Relaxed structures: amorphous SiO2/HfO2 with an oxide layer of 75% Ti and 25% U

Each slab has the added oxide between SiO2 below and HfO2 above. Learned potentials melted, quenched and relaxed it. DFT then relaxed only its middle, for up to 12 steps.

A slab (Hf24O114Si24Ti6U2), relaxed in r2SCAN:
170
Lattice="10.5 0 0 0 10.5 0 0 0 29" pbc="T T F"
O 6.674 5.241 5.089
O 9.338 4.465 5.229
O 5.724 2.921 5.333
O 8.583 6.984 5.318
O 5.652 0.36 5.462
O 3.814 4.537 5.544
O 0.932 2.723 5.605
O 0.122 8.522 5.561
O 7.84 9.416 5.557
Si 8.158 5.497 5.718
O 5.369 8.294 5.709
O 1.144 0.239 5.803
Si 5.435 4.437 5.788
O 3.397 1.702 5.896
O 3.029 6.829 5.925
Si 9.041 8.372 5.975
Si 5.002 1.686 6.079
Si 6.322 9.556 6.123
Si 0.051 3.935 6.183
Si 1.845 1.586 6.306
O 1.177 5.092 6.405
Si 1.333 9.261 6.407
Si 2.759 5.348 6.507
Si 4.019 7.942 6.541
O 2.973 9.179 6.45
O 5.596 4.886 7.35
O 8.157 5.403 7.346
O 5.412 1.902 7.624
O 9.838 3.473 7.578
O 8.956 8.503 7.597
O 6.14 9.698 7.741
O 1.737 1.59 7.926
O 4.577 7.365 7.977
O 0.969 8.95 7.964
O 3.217 5.222 8.089
Si 8.679 4.283 8.396
Si 4.744 5.787 8.403
Si 9.995 9.21 8.609
O 9.903 0.354 8.659
O 7.448 3.324 8.854
Si 6.244 2.261 8.957
Si 0.777 1.131 9.173
Si 6.112 9.947 9.312
O 6.866 0.875 9.564
O 9.203 4.985 9.801
O 0.41 2.509 9.942
O 5.059 2.844 9.872
O 5.222 5.729 9.902
O 9.678 8.551 9.989
O 4.64 10.17 10.002
O 6.754 8.675 10.093
O 1.508 0.25 10.351
O 2.743 3.168 11.161
Si 4.343 2.916 11.299
Si 1.145 2.952 11.304
Si 9.626 5.257 11.378
Si 4.982 5.79 11.494
O 10.258 6.744 11.643
Si 9.77 8.278 11.555
Si 4.508 10.384 11.612
Si 6.729 8.349 11.691
O 0.363 4.261 11.781
O 4.615 1.471 12.03
O 4.998 4.237 11.99
O 3.62 6.484 11.989
O 6.22 6.789 12.001
Si 1.476 10.477 12.038
O 3.063 9.854 12.14
O 8.268 8.441 12.185
O 0.284 9.362 12.16
O 5.691 9.467 12.308
O 0.994 1.666 12.377
O 8.417 5.139 12.447
Ti 3.066 6.579 13.758
Ti 7.389 5.885 13.87
O 1.615 10.486 13.856
O 1.655 7.635 14.21
O 5.901 4.969 14.276
O 0.006 3.457 14.416
O 2.921 4.944 14.399
Ti 0.914 1.623 14.487
O 7.045 7.521 14.479
O 4.199 7.813 14.551
Ti 2.925 9.329 14.679
O 9.593 8.967 15.226
O 4.43 10.262 15.241
O 2.266 2.282 15.338
O 8.024 5.031 15.48
O 10.098 1.258 15.68
O 10.471 5.836 15.766
Hf 5.851 8.393 15.887
O 6.956 10.255 15.877
O 4.749 3.182 16.022
Ti 6.226 4.455 16.027
U 9.8 3.833 16.116
Ti 0.905 7.32 16.09
Hf 2.889 4.068 16.164
O 2.018 9.164 16.19
Hf 5.469 1.216 16.364
O 7.145 2.658 16.364
O 5.749 6.263 16.605
O 2.391 6.38 16.65
U 9.059 9.902 16.673
O 1.195 3.84 17.282
O 7.442 8.232 17.286
O 10.274 8.04 17.485
O 4.397 8.529 17.456
O 3.811 1.035 17.668
O 9.115 3.968 17.821
O 8.761 0.832 17.943
O 3.666 4.632 18.01
Hf 2.639 9.864 18.093
O 0.824 0.102 18.191
O 6.208 0.974 18.232
O 6.635 4.492 18.177
Hf 7.184 6.538 18.324
Hf 3.587 6.864 18.292
Hf 7.483 2.599 18.522
O 2.072 8.048 18.891
O 5.521 6.522 19.317
Hf 1.742 4.219 19.384
O 0.649 5.816 19.457
Hf 10.428 7.67 19.546
Hf 10.195 0.986 19.636
Hf 4.674 1.213 19.581
Hf 4.995 4.494 19.642
O 8.616 6.66 19.676
O 0.921 2.53 19.8
O 6.056 2.776 19.93
O 3.517 10.091 19.924
O 8.725 2.37 20.02
O 3.543 2.877 19.986
O 9.454 9.559 19.963
O 3.283 5.76 20.069
O 4.812 0.902 21.691
O 10.064 0.911 21.695
O 4.806 4.405 21.686
O 10.057 4.419 21.692
O 4.814 7.901 21.694
O 10.066 7.925 21.703
O 2.283 0.909 21.887
O 7.533 0.909 21.891
O 2.277 4.408 21.879
O 7.529 4.415 21.886
O 2.284 7.911 21.89
O 7.535 7.913 21.898
Hf 3.393 2.659 22.168
Hf 8.643 2.664 22.172
Hf 3.397 6.158 22.169
Hf 8.648 6.163 22.182
Hf 3.399 9.659 22.174
Hf 8.652 9.664 22.186
Hf 0.81 0.912 23.28
Hf 6.059 0.907 23.279
Hf 0.809 4.412 23.275
Hf 6.055 4.408 23.274
Hf 0.815 7.913 23.285
Hf 6.06 7.906 23.282
O 4.758 2.659 23.645
O 10.009 2.671 23.646
O 4.762 6.151 23.648
O 1.953 2.663 23.697
O 7.2 2.66 23.697
O 1.959 6.158 23.697
O 7.205 6.157 23.706
O 10.017 6.168 23.655
O 1.958 9.664 23.703
O 4.763 9.655 23.652
O 7.205 9.66 23.709
O 10.015 9.671 23.666

A slab (Hf24O114Si24Ti6U2), relaxed in r2SCAN:
170
Lattice="10.5 0 0 0 10.5 0 0 0 29" pbc="T T F"
O 9.456 5.36 5.093
O 6.75 5.894 5.114
O 4.896 7.964 5.089
O 4.37 0.25 5.389
O 0.571 7.324 5.389
O 1.628 4.806 5.475
O 4.18 5.397 5.547
O 2.514 9.02 5.49
Si 5.356 6.507 5.708
O 3.513 2.834 5.834
Si 0.357 5.767 5.828
Si 4.083 9.208 5.813
O 0.042 10.028 5.843
O 6.089 2.103 5.856
Si 8.049 5.33 5.92
Si 1.043 8.726 6.05
Si 3.06 4.377 6.148
Si 4.574 1.642 6.207
O 7.927 3.803 6.428
O 8.487 1.21 6.625
Si 7.349 2.369 6.837
Si 9.803 0.37 7.047
O 8.207 6.273 7.24
O 5.62 6.753 7.291
O 0.142 5.611 7.449
O 4.476 9.098 7.394
O 1.114 8.47 7.642
O 4.504 1.344 7.812
O 0.369 1.413 7.752
O 2.906 4.525 7.771
Si 4.758 7.742 8.228
O 9.441 9.755 8.176
O 6.78 2.412 8.373
Si 9.351 6.058 8.354
O 3.315 7.041 8.394
Si 0.017 8.71 8.8
Si 2.835 5.588 9.004
Si 0.879 1.8 9.211
O 9.633 7.418 9.167
Si 3.944 1.064 9.281
O 2.366 1.229 9.296
O 0.912 3.36 9.514
O 9.301 4.899 9.482
O 5.47 7.968 9.644
O 1.388 5.854 9.691
O 4.345 10.216 10.03
O 7.863 0.848 10.123
Si 0.319 4.717 10.127
O 0.874 9.272 10.063
O 4.599 2.291 10.165
O 3.662 4.832 10.204
O 10.444 1.143 10.36
U 7.107 2.392 10.564
Si 4.914 8.917 10.858
Si 4.105 3.56 11.097
Si 0.603 10.423 11.206
O 5.64 3.943 11.585
O 0.166 4.761 11.703
O 3.851 8.129 11.764
O 6.147 9.404 11.788
O 8.579 3.173 11.945
O 1.874 0.617 11.964
O 6.459 1.44 12.211
O 3.024 3.014 12.178
O 10.259 9.601 12.301
O 7.63 5.884 12.621
Si 9.923 3.733 12.716
Si 5.914 0.066 12.923
Si 1.991 1.936 12.928
O 0.485 2.547 12.989
O 4.349 0.18 13.218
O 1.721 6.723 13.202
Ti 0.716 8.353 13.278
Hf 6.125 4.706 13.496
O 4.684 5.913 13.63
Hf 3.579 7.509 13.657
O 9.63 4.612 14.038
O 2.128 9.165 13.976
Ti 8.414 6.422 14.076
O 6.809 10.241 14.239
O 5.334 3.128 14.325
O 10.093 7.404 14.293
O 2.323 1.558 14.503
O 7.304 7.732 14.566
O 4.811 8.662 14.851
Ti 1.133 6.053 15.03
Ti 3.5 10.438 14.97
O 1.664 4.39 15.059
O 7.439 5.098 15.094
Si 6.419 8.937 15.143
O 4.762 0.965 15.75
O 2.571 6.975 15.68
Si 5.051 2.567 15.811
Ti 9.005 4.396 16.038
O 10.055 2.921 16.244
Hf 1.807 2.858 16.334
O 10.047 5.848 16.268
O 3.717 3.207 16.489
O 2.935 9.603 16.461
O 6.415 3.005 16.607
O 10.311 8.723 16.695
O 6.662 8.997 16.726
Hf 3.064 7.964 17.598
O 1.061 1.394 17.87
O 8.494 4.223 17.866
O 1.241 3.936 17.969
O 4.767 6.634 17.974
O 1.502 6.563 18.074
O 8.268 1.626 18.232
O 8.158 6.944 18.219
U 10.243 7.808 18.235
O 5.128 1.65 18.29
Ti 6.635 2.631 18.372
Hf 10.044 2.833 18.416
Hf 6.294 7.98 18.389
O 4.479 9.064 18.683
O 1.695 8.973 18.762
O 6.45 4.226 19.421
O 9.831 9.571 19.38
Hf 1.271 0.273 19.498
Hf 4.918 0.272 19.642
Hf 1.544 5.178 19.613
Hf 8.215 5.402 19.578
O 6.794 9.522 19.573
Hf 8.302 0.297 19.738
O 3.232 4.151 19.69
Hf 4.686 5.439 19.688
O 10.03 4.295 19.864
O 10.097 6.819 19.993
O 3.061 0.971 20.083
O 10.119 1.523 20.116
O 6.512 6.702 20.137
O 6.635 1.518 20.218
O 3.083 6.673 20.159
O 1.331 0.28 21.779
O 4.841 0.28 21.78
O 8.332 0.279 21.783
O 1.332 5.531 21.779
O 4.838 5.531 21.781
O 8.332 5.528 21.783
O 1.331 2.804 21.972
O 4.834 2.805 21.974
O 8.331 2.803 21.98
O 1.333 8.055 21.971
O 4.836 8.055 21.975
O 8.334 8.054 21.977
Hf 3.083 1.691 22.263
Hf 6.582 1.688 22.268
Hf 10.081 1.689 22.266
Hf 3.084 6.941 22.263
Hf 6.584 6.938 22.267
Hf 10.082 6.94 22.265
Hf 1.333 4.275 23.361
Hf 4.833 4.275 23.363
Hf 8.332 4.274 23.366
Hf 1.335 9.525 23.362
Hf 4.837 9.525 23.364
Hf 8.335 9.524 23.366
O 3.084 0.317 23.732
O 6.584 0.315 23.742
O 10.083 0.317 23.738
O 3.082 5.567 23.733
O 6.582 5.565 23.74
O 10.081 5.567 23.737
O 3.081 3.127 23.787
O 6.58 3.124 23.794
O 10.084 3.126 23.791
O 3.084 8.377 23.788
O 6.585 8.374 23.793
O 10.086 8.376 23.789

A slab (Hf24O114Si24Ti6U2), relaxed in r2SCAN:
170
Lattice="10.5 0 0 0 10.5 0 0 0 29" pbc="T T F"
O 3.771 7.743 5.084
O 9.585 5.311 5.188
O 9.465 2.635 5.311
O 9.933 0.17 5.362
O 1.26 6.575 5.361
O 5.697 9.625 5.365
O 1.648 9.165 5.462
O 7.476 1.032 5.725
O 9.752 8.157 5.741
Si 2.315 7.725 5.78
Si 10.224 6.617 5.926
O 6.062 6.858 5.855
Si 5.131 8.196 5.871
Si 9.016 1.282 6.078
O 4.958 1.707 6.061
Si 9.757 3.975 6.116
Si 0.182 9.459 6.078
Si 6.038 0.501 6.188
O 5.662 4.224 6.43
O 0.708 3.971 6.833
Si 4.71 3.021 6.999
O 3.136 3.356 7.027
Si 5.891 5.716 7.029
O 8.655 4.036 7.304
O 2.402 7.455 7.391
O 4.741 8.423 7.442
O 9.818 6.382 7.497
O 6.136 0.165 7.747
O 9.345 1.273 7.699
O 0.458 9.829 7.654
Si 1.774 3.389 7.898
O 4.539 5.926 7.921
O 7.151 5.95 8.018
Si 8.667 5.42 8.138
Si 3.788 7.325 8.197
O 1.317 1.88 8.329
Si 0.189 0.711 8.488
O 5.104 2.772 8.544
Si 5.694 1.266 8.984
O 1.979 4.237 9.254
O 9.137 5.152 9.649
O 3.657 7.578 9.751
O 4.498 0.636 9.886
O 10.463 0.334 10.05
O 6.894 1.63 9.998
O 2.352 2.031 10.686
Si 1.882 3.576 10.736
O 2.521 9.786 10.722
Si 3.255 0.723 10.906
Si 9.749 4.909 11.111
Si 3.324 8.407 11.071
O 0.321 3.676 11.175
Si 7.193 1.175 11.529
O 6.795 10.104 11.53
O 0.111 6.2 11.576
O 2.886 4.331 11.735
O 8.771 1.429 11.769
Ti 10.088 0.191 11.867
O 4.626 8.746 11.915
O 6.875 7.428 12.041
O 2.382 7.464 11.962
O 8.495 4.724 12.095
O 0.041 8.744 12.199
Si 6.18 8.843 12.339
Si 0.848 7.358 12.379
O 3.6 0.798 12.509
O 6.355 2.023 12.676
O 5.272 5.095 12.763
O 0.938 0.997 12.922
Si 3.785 4.595 13.055
Hf 7.174 5.74 13.075
O 8.825 9.925 13.22
O 3.874 3.177 13.925
O 6.233 9.192 13.927
O 2.945 5.595 13.99
O 0.77 7.229 14.026
Ti 9.524 8.621 14.098
U 2.497 1.378 14.156
O 8.332 6.969 14.242
O 7.037 4.171 14.583
U 6.024 2.501 14.683
O 3.766 8.1 14.917
O 4.191 0.829 15.012
O 7.319 0.901 15.017
O 1.4 2.756 15.08
Ti 2.408 6.936 15.075
O 0.234 9.69 15.077
Si 6.959 9.838 15.218
O 8.27 8.972 15.662
Ti 7.847 7.093 16.189
O 2.188 0.209 16.445
O 5.899 9.726 16.432
O 2.359 5.69 16.545
O 6.191 6.491 16.519
Hf 3.943 9.361 16.472
Si 0.978 9.563 16.479
O 5.725 2.395 16.575
Ti 1.625 3.95 16.612
O 9.108 5.958 16.602
O 1.915 8.253 16.552
O 2.88 3.08 17.457
O 0.369 4.428 17.805
O 0.098 9.745 17.811
O 4.266 0.327 18.143
O 7.977 2.299 18.14
O 7.89 7.617 18.122
O 4.152 8.092 18.054
O 0.605 1.911 18.175
O 7.763 10.296 18.233
Hf 6.214 1.065 18.376
Ti 5.957 6.394 18.412
Hf 2.508 1.321 18.482
O 0.669 7.121 18.529
Hf 9.429 0.888 18.634
O 4.496 5.486 18.599
Hf 9.413 6.103 18.594
Hf 2.644 6.289 18.628
O 7.283 5.18 18.863
O 2.267 10.01 19.53
Hf 0.73 3.528 19.75
Hf 7.779 3.477 19.778
O 2.054 4.946 19.832
Hf 0.634 8.721 19.765
Hf 7.686 8.867 19.75
Hf 4.167 9.119 19.817
O 5.953 10.072 19.893
O 6.142 2.239 20.005
O 9.514 4.667 19.982
O 5.945 7.525 20.06
O 9.504 9.985 20.079
O 2.299 2.178 20.202
O 9.444 2.165 20.234
O 9.338 7.473 20.227
O 2.576 7.618 20.206
O 0.682 3.392 21.865
O 4.188 3.391 21.859
O 7.686 3.393 21.862
O 0.687 8.643 21.875
O 4.189 8.644 21.875
O 7.69 8.646 21.876
O 0.686 0.865 22.062
O 4.187 0.864 22.061
O 7.687 0.865 22.069
O 0.688 6.117 22.063
O 4.188 6.117 22.058
O 7.687 6.12 22.064
Hf 2.437 1.981 22.345
Hf 5.936 1.98 22.347
Hf 9.436 1.983 22.351
Hf 2.438 7.234 22.356
Hf 5.937 7.235 22.355
Hf 9.438 7.236 22.357
Hf 0.686 4.646 23.449
Hf 4.187 4.644 23.444
Hf 7.685 4.644 23.447
Hf 0.686 9.899 23.458
Hf 4.186 9.899 23.459
Hf 7.687 9.897 23.462
O 2.438 3.353 23.814
O 5.935 3.35 23.816
O 9.433 3.352 23.822
O 2.437 8.605 23.829
O 5.938 8.602 23.831
O 9.44 8.605 23.832
O 2.436 0.548 23.879
O 5.933 0.546 23.883
O 9.438 0.548 23.883
O 2.438 5.793 23.877
O 5.934 5.792 23.876
O 9.436 5.793 23.877

A slab (Hf24O114Si24Ti6U2), relaxed in r2SCAN:
170
Lattice="10.5 0 0 0 10.5 0 0 0 29" pbc="T T F"
O 0.125 0.099 5.047
O 0.422 7.996 5.105
O 2.744 9.601 5.254
O 8.546 9.056 5.351
O 8.246 1.367 5.472
Si 1.164 9.407 5.513
O 8.871 6.288 5.614
O 7.656 3.997 5.656
Si 9.131 0.048 5.754
Si 9.46 7.758 5.835
O 4.395 0.877 6.204
O 6.388 6.367 6.191
O 4.925 8.612 6.269
Si 7.702 5.45 6.39
Si 3.871 9.848 6.439
Si 7.792 2.586 6.461
O 3.899 6.18 6.911
O 3.931 3.467 7.015
Si 5.206 7.167 6.952
O 6.352 2.299 7.115
O 1.158 9.436 7.125
Si 4.771 2.083 7.247
O 9.299 10.493 7.383
O 9.624 7.905 7.47
O 8.867 2.793 7.672
Si 3.706 4.853 7.847
Si 10.282 9.322 7.931
O 7.91 5.144 7.996
O 3.472 9.816 8.027
O 2.251 5.004 8.546
O 5.641 7.363 8.517
O 4.45 1.598 8.76
Si 8.786 3.986 8.783
O 4.806 4.71 9.017
O 10.291 4.508 9.057
Si 3.485 0.369 9.235
O 10.254 9.296 9.536
O 1.929 0.671 9.602
Si 1.258 4.491 9.718
Si 6.423 7.459 9.931
O 7.885 8.13 9.912
O 8.137 3.68 10.2
O 1.645 3.032 10.289
Si 5.279 5.003 10.524
O 6.59 5.942 10.457
Si 9.043 9.034 10.596
O 4.104 10.337 10.631
Si 1.447 1.553 10.888
O 5.4 8.173 10.99
O 8.315 10.418 11.018
O 1.347 5.403 11.067
O 5.589 3.644 11.309
O 4.123 5.87 11.303
O 10.48 1.222 11.447
Si 8.492 3.728 11.777
O 9.727 8.462 11.931
Si 9.008 0.901 12.098
O 2.508 1.272 12.111
O 10.078 3.83 12.053
Si 3.863 0.362 12.152
O 8.083 2.235 12.257
O 1.79 7.94 12.333
U 3.924 7.643 12.367
Si 0.618 4.98 12.472
O 5.144 1.128 12.726
O 7.804 4.896 12.656
Ti 5.428 2.894 12.956
O 10.328 6.247 13.019
Si 0.283 7.805 12.973
O 3.682 9.56 13.1
O 3.918 3.648 13.541
O 9.073 0.245 13.556
O 5.65 7.679 13.639
O 1.525 4.435 13.713
O 3.333 6.309 13.785
Si 3.018 4.781 14.234
O 6.539 3.329 14.279
Ti 7.519 4.823 14.471
O 0.153 8.25 14.519
Ti 8.916 0.662 15.336
O 8.94 4.083 15.265
Ti 6.172 7.623 15.347
O 4.062 0.985 15.549
O 6.032 5.491 15.459
O 8.048 6.948 15.486
O 0.038 1.452 15.574
O 7.255 1.351 15.696
O 3.393 4.83 15.822
U 2.004 1.011 16.135
O 6.29 9.308 16.111
Ti 5.715 0.553 16.212
O 4.589 7.202 16.249
Hf 9.716 7.863 16.232
O 9.049 9.679 16.286
Si 4.701 5.592 16.415
O 1.795 9.695 16.499
O 2.019 2.788 16.587
O 0.219 6.02 16.797
Ti 9.545 4.643 16.892
O 5.139 5.129 17.909
O 5.548 0.609 18.004
O 10.385 3.675 18.115
O 8.202 4.925 18.11
O 0.3 8.112 18.181
O 0.495 0.921 18.349
O 8.199 7.844 18.314
O 8.231 0.633 18.434
O 2.911 0.955 18.357
O 2.834 7.943 18.476
O 5.706 7.928 18.54
O 2.517 4.502 18.569
Hf 1.605 6.327 18.627
Hf 6.926 9.654 18.718
Hf 1.579 2.653 18.845
Hf 6.774 6.269 18.837
Hf 1.599 9.675 18.787
Hf 4.393 1.058 19.848
O 5.282 2.823 19.754
Hf 9.454 0.94 19.891
Hf 4.173 4.443 19.892
O 0.08 6.083 19.854
Hf 9.494 7.922 19.912
Hf 9.303 4.241 19.953
Hf 4.249 7.982 19.969
O 0.135 9.646 20.18
O 5.44 9.81 20.158
O 0.191 2.688 20.291
O 5.38 6.093 20.27
O 2.88 2.644 20.398
O 8.167 2.689 20.381
O 8.091 6.151 20.399
O 2.822 6.277 20.363
O 8.105 9.523 20.403
O 2.892 9.687 20.362
O 4.017 0.919 22.037
O 9.27 0.92 22.049
O 4.017 4.426 22.042
O 4.017 7.919 22.039
O 9.27 7.917 22.049
O 9.269 4.423 22.05
O 1.49 0.919 22.235
O 6.742 0.92 22.239
O 1.488 4.423 22.23
O 6.743 4.421 22.239
O 1.487 7.917 22.235
O 6.741 7.921 22.242
Hf 2.607 2.672 22.517
Hf 7.859 2.67 22.53
Hf 2.608 6.17 22.522
Hf 7.859 6.172 22.533
Hf 2.605 9.668 22.519
Hf 7.857 9.671 22.531
Hf 0.025 0.919 23.63
Hf 5.268 0.919 23.624
Hf 0.025 4.42 23.631
Hf 5.271 4.421 23.627
Hf 0.023 7.918 23.634
Hf 5.267 7.92 23.628
O 1.172 2.672 24.046
O 3.975 2.671 23.991
O 9.229 2.67 24.004
O 3.973 6.179 24
O 9.227 6.176 24.01
O 3.974 9.672 23.992
O 9.23 9.672 24.003
O 6.416 2.67 24.051
O 1.171 6.165 24.053
O 6.415 6.169 24.055
O 1.173 9.667 24.052
O 6.416 9.671 24.055

A slab (Hf24O114Si24Ti6U2), relaxed in r2SCAN:
170
Lattice="10.5 0 0 0 10.5 0 0 0 29" pbc="T T F"
O 7.008 1.477 5.088
O 7.602 4.289 5.12
O 7.91 9.407 5.173
O 3.692 1.853 5.288
O 8.846 6.849 5.346
O 3.615 4.779 5.388
O 2.352 7.379 5.463
O 5.194 10.15 5.492
O 0.074 8.82 5.696
Si 6.789 10.482 5.732
O 2.514 9.981 5.79
Si 7.038 2.917 5.857
Si 9.007 8.393 5.899
Si 3.836 0.393 6.042
Si 3.943 3.288 6.042
Si 7.943 5.652 5.993
Si 2.973 6.073 6.211
Si 1.629 8.667 6.184
O 6.534 6.389 6.305
O 5.534 3.272 6.398
O 8.116 2.613 7.023
O 1.665 5.462 6.962
O 4.109 6.675 7.217
O 2.869 3.189 7.272
O 8.678 5.124 7.357
O 6.96 10.434 7.353
O 8.649 8.45 7.497
O 3.984 0.674 7.647
O 0.127 3.354 7.576
Si 5.672 6.67 7.636
Si 1.584 4.051 7.74
O 1.655 8.47 7.81
Si 9.042 3.619 7.871
O 6.181 8.06 8.332
Si 7.398 9.168 8.273
O 5.913 5.393 8.604
Si 3.891 0.455 9.245
O 1.873 4.309 9.279
Si 1.514 8.957 9.361
O 8.798 3.514 9.46
O 2.49 10.242 9.57
O 7.652 9.628 9.784
O 5.054 9.966 9.777
O 0.087 9.52 9.949
O 4.113 1.827 10.122
Si 6.144 5.302 10.211
O 1.848 7.699 10.353
O 7.702 5.628 10.564
Si 6.402 10.24 10.62
O 6.623 1.342 10.726
O 5.787 3.805 10.662
Si 8.921 4.553 10.705
O 10.394 5.238 10.71
Si 1.381 4.548 10.766
Si 5.378 2.323 11.039
O 5.133 6.258 11.037
O 1.192 3.145 11.493
O 2.627 5.286 11.46
Si 10.438 9.852 11.551
O 10.47 0.932 11.879
Si 1.807 7.753 12.01
O 8.692 3.728 12.079
Si 3.92 6.032 12.094
O 6.235 9.645 12.103
O 9.103 9.224 12.185
O 1.247 9.242 12.322
Si 1.096 1.909 12.482
O 3.347 7.5 12.489
O 2.545 1.152 12.563
O 5.126 2.257 12.675
O 0.812 6.763 12.836
Ti 7.63 9.311 13.238
O 4.377 5.119 13.349
Si 8.448 4.024 13.644
Ti 3.87 1.245 13.723
O 6.936 4.522 13.897
O 0.808 2.404 13.983
O 7.33 7.811 14.137
Ti 5.294 3.904 14.341
O 9.691 4.905 14.255
O 7.747 0.022 14.57
O 8.621 2.706 14.584
O 3.533 2.707 14.729
Ti 0.544 6.61 14.666
O 3.718 10.259 14.774
O 2.122 7.559 15.061
O 9.815 7.615 15.353
Hf 0.069 3.381 15.46
O 5.917 2.176 15.573
Ti 2.686 9.108 15.786
Hf 7.694 1.402 15.97
Hf 7.851 7.949 16.02
O 4.945 4.5 16.051
O 0.701 5.306 16.207
O 1.115 9.99 16.163
O 6.299 9.063 16.642
O 9.552 2.229 16.737
O 7.126 6.278 16.743
Hf 3.785 2.809 16.758
O 8.989 9.681 16.777
O 1.684 2.822 16.885
O 3.535 9.143 17.435
O 1.333 7.732 17.585
Hf 5.843 5.311 17.838
U 0.121 9.425 17.854
O 6.994 0.9 18.023
O 4.17 1.216 17.958
Hf 0.234 5.999 18.039
O 9.256 7.516 18.101
Hf 5.457 9.974 18.081
O 3.978 4.166 18.256
O 4.616 7.087 18.302
Hf 0.29 2.309 18.425
O 6.959 3.771 18.386
O 9.881 4.22 18.406
O 1.486 0.529 18.607
O 9.636 0.651 18.568
O 1.825 5.679 19.191
U 3.092 7.688 19.259
O 6.833 9.284 19.514
O 6.922 6.031 19.565
Hf 8.095 0.5 19.726
Hf 3.069 1.027 19.725
O 1.768 2.826 19.747
Hf 8.293 4.326 19.706
Hf 8.073 7.637 19.8
O 1.62 8.656 19.827
Ti 3.072 4.27 19.872
O 4.163 9.702 19.97
O 9.102 2.436 20.172
O 9.46 6.042 20.213
O 9.322 9.368 20.197
O 4.198 2.588 20.312
O 4.044 5.853 20.318
O 2.96 0.734 21.871
O 8.21 0.717 21.87
O 2.961 4.228 21.864
O 8.21 4.217 21.865
O 2.96 7.736 21.867
O 8.21 7.72 21.868
O 0.239 0.727 22.066
O 5.489 0.725 22.063
O 0.239 4.224 22.066
O 5.489 4.225 22.06
O 0.237 7.729 22.067
O 5.489 7.728 22.062
Hf 4.374 2.475 22.349
Hf 4.377 5.976 22.346
Hf 9.625 2.474 22.352
Hf 9.627 5.974 22.351
Hf 4.373 9.477 22.353
Hf 9.623 9.476 22.355
Hf 6.962 4.22 23.45
Hf 1.71 0.729 23.457
Hf 6.959 0.72 23.454
Hf 1.715 4.227 23.452
Hf 1.712 7.73 23.454
Hf 6.96 7.72 23.453
O 3.008 2.483 23.826
O 8.254 2.468 23.823
O 3.01 5.98 23.818
O 8.259 5.964 23.823
O 3.005 9.481 23.828
O 8.254 9.465 23.829
O 0.564 2.479 23.882
O 5.813 2.473 23.877
O 0.57 5.979 23.877
O 5.817 5.973 23.874
O 0.563 9.482 23.883
O 5.812 9.473 23.881
